Relaxed structures: MoSTe on BiTeCl

In the stack, the two sheets are strained by up to about 3% to share a cell.

The stack (Bi4Cl4Mo7S7Te11), relaxed in r2SCAN+rVV10:
33
Lattice="8.6863 0 0 -4.3431 7.5226 0 0 0 24.2996" pbc="T T F"
Te 2.171 1.253 7.048
Te 6.516 1.254 7.047
Te 0 5.015 7.047
Te 4.342 5.016 7.047
Bi 8.685 0 8.757
Bi -2.169 3.759 8.762
Bi 2.172 3.764 8.762
Bi -0.001 7.522 8.761
Cl -0.01 2.515 10.347
Cl -2.159 6.27 10.337
Cl 4.344 2.509 10.354
Cl 2.168 6.259 10.35
Te 4.032 0.881 13.909
Te 0.937 1.956 13.918
Te 6.514 3.038 13.906
Te 3.411 4.112 13.907
Te 0.308 5.185 13.902
Te -2.799 6.26 13.927
Te 2.797 7.341 13.915
Mo 0.309 0.172 15.845
Mo 5.894 1.246 15.834
Mo 2.795 2.32 15.835
Mo -0.311 3.395 15.831
Mo 5.272 4.465 15.837
Mo 2.17 5.544 15.831
Mo -0.929 6.616 15.836
S 4.033 0.887 17.323
S 0.932 1.966 17.325
S 6.516 3.035 17.324
S 3.41 4.113 17.323
S 0.311 5.183 17.321
S -2.79 6.257 17.326
S 2.788 7.334 17.325
